Relaxed surfaces of NHfTiZn (P63mc)

Miller indices refer to the conventional cell with roughly a = 3.1 Å, c = 13.6 Å. A slab's termination, or an adsorbate's site, needn't be the most stable one. Unless it was free, the lattice is the bulk crystal's, which may come from another functional.

A (0001) slab (2 Hf, 2 N, 2 Ti and 2 Zn atoms), relaxed in r2SCAN with the first 3 atoms held:
8
Lattice="3.1234 0 0 -1.5617 2.7049 0 0 0 26.297" pbc="T T F"
N 0 0 10.728
Hf 1.562 0.902 12.014
Zn 0 1.803 14.283
Zn 1.562 0.902 7.585
Ti 0 1.803 9.626
Ti 1.562 0.902 16.452
N 0 0 17.495
Hf 0 1.803 18.819

A (10-10) slab (8 Hf, 8 N, 8 Ti and 8 Zn atoms), relaxed in r2SCAN:
32
Lattice="3.1234 0 0 0 13.5654 0 0 0 26.7213" pbc="T T F"
Hf 0 7.936 8.452
Ti 0 12.404 8.776
Zn 1.562 10.213 8.936
N 1.562 6.621 9.225
N 1.562 0.091 9.27
Hf 0 1.315 10.211
Ti 0 5.692 10.255
Hf 1.562 8.033 11.046
Zn 0 10.378 10.985
Zn 1.562 3.568 11.229
Ti 1.562 12.567 11.167
N 0 0.135 12.022
N 0 6.767 11.989
Hf 1.562 1.349 12.992
Ti 1.562 5.742 12.951
Zn 1.562 10.387 13.075
Zn 0 3.605 13.646
Hf 0 8.132 13.729
Ti 0 12.525 13.77
N 1.562 6.918 14.699
N 1.562 13.55 14.732
Zn 0 10.351 15.492
Ti 0 5.784 15.555
Hf 0 1.251 15.675
Zn 1.562 3.595 15.736
Hf 1.562 8.098 16.51
Ti 1.562 12.475 16.466
N 0 6.874 17.452
N 0 13.404 17.496
Zn 0 3.43 17.785
Ti 1.562 5.621 17.945
Hf 1.562 1.154 18.269

A (10-11) slab (8 Hf, 8 N, 8 Ti and 8 Zn atoms), relaxed in r2SCAN with the first 12 atoms held:
32
Lattice="3.1234 0 0 1.5617 13.8324 0 0 0 25.3579" pbc="T T F"
Hf 1.562 0.016 11.035
N 3.123 5.582 11.226
Ti 1.562 11.361 11.459
Ti 1.562 4.356 11.901
Zn 3.123 2.064 12.363
N 3.123 12.234 12.552
Zn 1.562 8.892 12.805
Hf 3.123 6.491 13.246
Hf 1.562 13.319 13.688
N 1.562 5.054 13.879
Ti 3.123 10.832 14.112
Ti 3.123 3.828 14.554
Hf 3.123 7.366 7.957
Hf 3.123 0.463 8.377
N 1.562 5.947 8.477
Zn 1.562 9.597 8.669
Ti 3.123 11.837 8.922
Ti 3.123 4.821 9.296
Zn 1.562 2.528 9.766
N 1.562 12.788 9.91
Hf 1.562 6.98 10.537
Zn 3.123 9.323 10.674
Zn 1.562 1.637 14.49
N 1.562 11.679 15.236
Zn 3.123 8.344 15.336
Hf 1.562 5.974 15.901
Zn 3.123 1.199 16.441
Hf 3.123 12.719 16.426
N 3.123 4.611 16.619
Ti 1.562 10.244 16.729
Ti 1.562 3.323 16.918
N 3.123 11.001 17.547

A (20-21) slab (16 Hf, 16 N, 16 Ti and 16 Zn atoms), relaxed in r2SCAN with the first 28 atoms held:
64
Lattice="3.1234 0 0 1.5617 27.2652 0 0 0 27.56" pbc="T T F"
Zn 3.123 23.415 11.537
N 3.123 6.201 11.633
Zn 1.562 16.577 11.762
Hf 1.562 0.642 11.985
Hf 1.562 21.069 12.21
N 3.123 12.95 12.306
Ti 1.562 5.046 12.424
Ti 1.562 25.473 12.649
Zn 1.562 9.648 12.883
N 3.123 19.699 12.979
Zn 3.123 2.81 13.107
Hf 1.562 14.14 13.331
Hf 3.123 7.302 13.555
N 3.123 26.449 13.652
Ti 1.562 18.545 13.77
Ti 3.123 11.706 13.994
Zn 1.562 23.147 14.229
N 1.562 5.933 14.325
Zn 3.123 16.308 14.453
Hf 3.123 0.374 14.677
Hf 3.123 20.8 14.901
N 1.562 12.682 14.998
Ti 3.123 4.778 15.116
Ti 3.123 25.205 15.34
Zn 3.123 9.38 15.575
N 1.562 19.431 15.671
Zn 1.562 2.541 15.799
Hf 3.123 13.872 16.023
Hf 3.123 7.662 8.194
Zn 1.562 9.896 8.747
N 1.562 6.294 8.848
Ti 3.123 12.081 8.905
N 1.562 13.252 9.536
Hf 3.123 21.201 9.534
Zn 1.562 23.524 9.475
Ti 3.123 5.274 9.785
N 1.562 19.863 10.223
Ti 3.123 25.688 10.167
Hf 3.123 14.364 10.612
Zn 1.562 3.141 10.664
Hf 1.562 7.52 10.806
Zn 3.123 9.85 10.765
N 1.562 26.741 10.914
Ti 3.123 18.809 11.145
Ti 1.562 11.968 11.321
Hf 1.562 7 16.258
N 1.562 26.179 16.333
Ti 3.123 18.286 16.451
Ti 1.562 11.45 16.628
Zn 1.562 16.113 16.582
Zn 3.123 22.876 16.834
N 3.123 5.709 17.122
Hf 1.562 0.114 17.405
Ti 1.562 4.482 17.598
Hf 1.562 20.514 17.603
N 3.123 12.292 17.727
Ti 1.562 24.931 17.96
Zn 3.123 2.324 18.371
N 3.123 19.217 18.445
Hf 1.562 13.505 18.63
Zn 3.123 15.789 18.564
Ti 1.562 17.946 18.844
N 3.123 25.785 19.09
Hf 1.562 26.993 19.922
